Relaxed crystal structures

NaZnGa (Imma), relaxed in r2SCAN:
{"group": "Imma", "cell": {"a": 5.462, "b": 5.404, "c": 7.619}, "sites": [["Na", "4e", 0, 0.25, 0.6238], ["Zn", "4a", 0, 0, 0], ["Ga", "4c", 0.25, 0.25, 0.25]]}

NaZnGa (Cmcm), relaxed in r2SCAN:
{"group": "Cmcm", "cell": {"a": 5.459, "b": 9.458, "c": 8.615}, "sites": [["Na", "8f", 0, 0.3344, 0.063], ["Zn", "8g", 0.2471, 0.5855, 0.25], ["Ga", "4a", 0, 0, 0], ["Ga", "4c", 0, 0.8263, 0.25]]}

NaZnGa (Cmcm), relaxed in r2SCAN:
{"group": "Cmcm", "cell": {"a": 5.507, "b": 9.306, "c": 8.707}, "sites": [["Na", "8f", 0, 0.332, 0.0627], ["Ga", "8g", 0.2461, 0.5799, 0.25], ["Zn", "4a", 0, 0, 0], ["Zn", "4c", 0, 0.8287, 0.25]]}

NaCuCd (Imma), relaxed in r2SCAN:
{"group": "Imma", "cell": {"a": 5.802, "b": 5.274, "c": 7.619}, "sites": [["Na", "4e", 0, 0.25, 0.6306], ["Cu", "4a", 0, 0, 0], ["Cd", "4c", 0.25, 0.25, 0.25]]}
